Relaxed crystal structures

Li2NiF4 (Imma), relaxed in r2SCAN+U:
{"group": "Imma", "cell": {"a": 5.776, "b": 5.93, "c": 8.259}, "sites": [["Li", "4c", 0.25, 0.25, 0.25], ["Li", "4e", 0, 0.25, 0.6362], ["Ni", "4a", 0, 0, 0], ["F", "8h", 0, 0.016, 0.2391], ["F", "8i", 0.2368, 0.25, 0.0029]]}

LiNiFeF6 (P42nm), relaxed in r2SCAN+U:
{"group": "P4_2nm", "cell": {"a": 4.642, "c": 9.071}, "sites": [["Li", "2a", 0, 0, 0], ["Ni", "2a", 0, 0, 0.3302], ["Fe", "2a", 0, 0, 0.6662], ["F", "4c", 0.306, 0.306, 0.0032], ["F", "4c", 0.3034, 0.3034, 0.3258], ["F", "4c", 0.2961, 0.2961, 0.6668]]}

Ni4Mn5F18 (P321), relaxed in r2SCAN+U:
{"group": "P321", "cell": {"a": 9.017, "c": 4.59}, "sites": [["Ni", "1a", 0, 0, 0], ["Ni", "3e", 0.3487, 0, 0], ["Mn", "2d", "1/3", "2/3", 0.5082], ["Mn", "3f", 0.6914, 0, 0.5], ["F", "6g", 0.0968, 0.2194, 0.7735], ["F", "6g", 0.4394, 0.5435, 0.7498], ["F", "6g", 0.2316, 0.7922, 0.2603]]}

Ni5Mn7F24 (P312), relaxed in r2SCAN+U:
{"group": "P312", "cell": {"a": 10.499, "c": 4.52}, "sites": [["Ni", "1a", 0, 0, 0], ["Ni", "1c", "1/3", "2/3", 0], ["Ni", "3j", 0.504, 0.496, 0], ["Mn", "1f", "2/3", "1/3", 0.5], ["Mn", "3k", 0.1765, 0.8235, 0.5], ["Mn", "3k", 0.8376, 0.1624, 0.5], ["F", "6l", 0.4918, 0.6567, 0.2289], ["F", "6l", 0.6648, 0.5023, 0.2503], ["F", "6l", 0.3426, 0.3429, 0.2583], ["F", "6l", 0.1585, 0.9921, 0.2512]]}

Ni3Mn4F14 (C2/m), relaxed in r2SCAN+U:
{"group": "C2/m", "cell": {"a": 5.314, "b": 20.938, "c": 4.521, "beta": 90.78}, "sites": [["Ni", "2a", 0, 0, 0], ["Ni", "4g", 0, 0.2876, 0], ["Mn", "4h", 0, 0.1498, 0.5], ["Mn", "4h", 0, 0.4289, 0.5], ["F", "4i", 0.1803, 0.5, 0.2465], ["F", "8j", 0.1574, 0.071, 0.254], ["F", "8j", 0.1767, 0.2176, 0.2296], ["F", "8j", 0.1603, 0.3538, 0.2564]]}

Ni4Mn5F18 (P321), relaxed in HSE06:
{"group": "P321", "cell": {"a": 9.034, "c": 4.621}, "sites": [["Ni", "1a", 0, 0, 0], ["Ni", "3e", 0.349, 0, 0], ["Mn", "2d", "1/3", "2/3", 0.5089], ["Mn", "3f", 0.6917, 0, 0.5], ["F", "6g", 0.0981, 0.2199, 0.7765], ["F", "6g", 0.4394, 0.5437, 0.7489], ["F", "6g", 0.2323, 0.7934, 0.2637]]}

RbNiF3 (P63/mmc), relaxed in r2SCAN+U:
{"group": "P6_3/mmc", "cell": {"a": 5.846, "c": 14.312}, "sites": [["Rb", "2b", 0, 0, 0.25], ["Rb", "4f", "1/3", "2/3", 0.0934], ["Ni", "2a", 0, 0, 0], ["Ni", "4f", "1/3", "2/3", 0.8446], ["F", "6h", 0.5174, 0.0348, 0.25], ["F", "12k", 0.8343, 0.6686, 0.0799]]}

Ni4Mn5F18 (P42/mnm), relaxed in r2SCAN+U:
{"group": "P4_2/mnm", "cell": {"a": 4.784, "c": 28.93}, "sites": [["Mn", "2a", 0, 0, 0], ["Ni", "4e", 0, 0, 0.1131], ["Mn", "4e", 0, 0, 0.2213], ["Ni", "4e", 0, 0, 0.3339], ["Mn", "4e", 0, 0, 0.4417], ["F", "4f", 0.3065, 0.3065, 0], ["F", "8j", 0.2984, 0.2984, 0.1145], ["F", "8j", 0.3092, 0.3092, 0.2197], ["F", "8j", 0.2987, 0.2987, 0.3352], ["F", "8j", 0.3093, 0.3093, 0.4408]]}

Ni4Mn5F18 (P321), relaxed in r2SCAN+U:
{"group": "P321", "cell": {"a": 8.976, "c": 4.653}, "sites": [["Ni", "1a", 0, 0, 0], ["Mn", "3e", 0.3515, 0, 0], ["Mn", "2d", "1/3", "2/3", 0.5059], ["Ni", "3f", 0.6917, 0, 0.5], ["F", "6g", 0.1055, 0.2169, 0.7646], ["F", "6g", 0.4251, 0.5289, 0.7413], ["F", "6g", 0.2202, 0.7861, 0.2742]]}
